Relaxed structures: CuAu(101) on TiN(001) (rock salt structure)

The metal film is strained to fit the substrate, and the learned potential PET-MAD placed it. DFT then relaxed the substrate's upper half and the film's two nearest planes, with the rest of the film rigid.

The strained film alone (12 Au and 12 Cu atoms), relaxed in r2SCAN+rVV10:
24
Lattice="2.9876 2.9876 0 -5.9753 5.9753 0 0 0 27.0484" pbc="T T F"
Au 0.898 1.914 14.633
Au -1.102 3.914 14.633
Au -3.09 5.902 14.606
Cu 1.394 4.409 14.66
Cu -0.6 6.402 14.677
Cu -2.589 8.391 14.676
Cu -0.132 2.885 16.927
Cu -2.128 4.881 16.92
Cu -4.112 6.865 16.921
Au 2.355 3.383 16.966
Au 0.366 5.372 16.968
Au -1.627 7.365 16.971
Au 0.769 1.795 19.237
Au -1.223 3.786 19.237
Cu 1.267 4.284 19.237
Au -3.214 5.778 19.237
Cu -0.725 6.276 19.237
Cu -2.716 8.268 19.237
Cu -0.545 2.472 21.453
Au 1.945 2.97 21.453
Cu -2.537 4.464 21.453
Au -0.047 4.962 21.453
Cu -4.528 6.456 21.453
Au -2.039 6.954 21.453

The substrate's slab alone (16 N and 16 Ti atoms), relaxed in r2SCAN+rVV10:
32
Lattice="2.9876 2.9876 0 -5.9753 5.9753 0 0 0 27.0484" pbc="T T F"
N 0 2.987 5.5
N 2.987 2.987 5.5
N -2.988 5.975 5.5
N 0 5.975 5.5
Ti 1.494 1.493 5.66
Ti -1.494 4.481 5.66
Ti 1.494 4.481 5.66
Ti -1.494 7.469 5.66
Ti 0 0 7.657
N -1.494 1.494 7.657
N 1.494 1.494 7.657
Ti -2.988 2.988 7.657
Ti 0 2.988 7.657
N -4.481 4.481 7.657
N -1.494 4.481 7.657
Ti -2.988 5.975 7.657
N 0.001 0 9.787
Ti -1.493 1.494 9.75
Ti 1.494 1.494 9.75
N -2.987 2.988 9.787
N 0.001 2.988 9.787
Ti -4.481 4.482 9.75
Ti -1.493 4.482 9.75
N -2.987 5.975 9.787
Ti 0.001 0 11.772
Ti -2.987 2.988 11.772
Ti 0.001 2.988 11.772
Ti -2.987 5.976 11.772
N -1.493 1.494 11.929
N 1.494 1.494 11.929
N -4.481 4.482 11.929
N -1.493 4.482 11.929

The strained film alone (12 Au and 12 Cu atoms), relaxed in r2SCAN+rVV10:
24
Lattice="2.9876 2.9876 0 -5.9753 5.9753 0 0 0 27.0484" pbc="T T F"
Au 0.393 1.627 13.887
Au -1.599 3.618 13.887
Au -3.59 5.61 13.887
Cu 0.892 4.117 14.162
Cu -1.099 6.109 14.162
Cu -3.091 8.101 14.162
Cu -0.652 2.573 16.213
Cu -2.644 4.565 16.213
Cu -4.635 6.557 16.212
Au 1.838 3.071 16.424
Au -0.154 5.063 16.424
Au -2.145 7.055 16.424
Au 0.332 1.564 18.649
Au -1.66 3.556 18.649
Cu 0.83 4.054 18.649
Au -3.652 5.548 18.649
Cu -1.162 6.045 18.649
Cu -3.154 8.037 18.649
Cu -0.983 2.241 20.865
Au 1.507 2.739 20.866
Cu -2.974 4.233 20.865
Au -0.485 4.731 20.866
Cu -4.966 6.225 20.865
Au -2.476 6.723 20.866
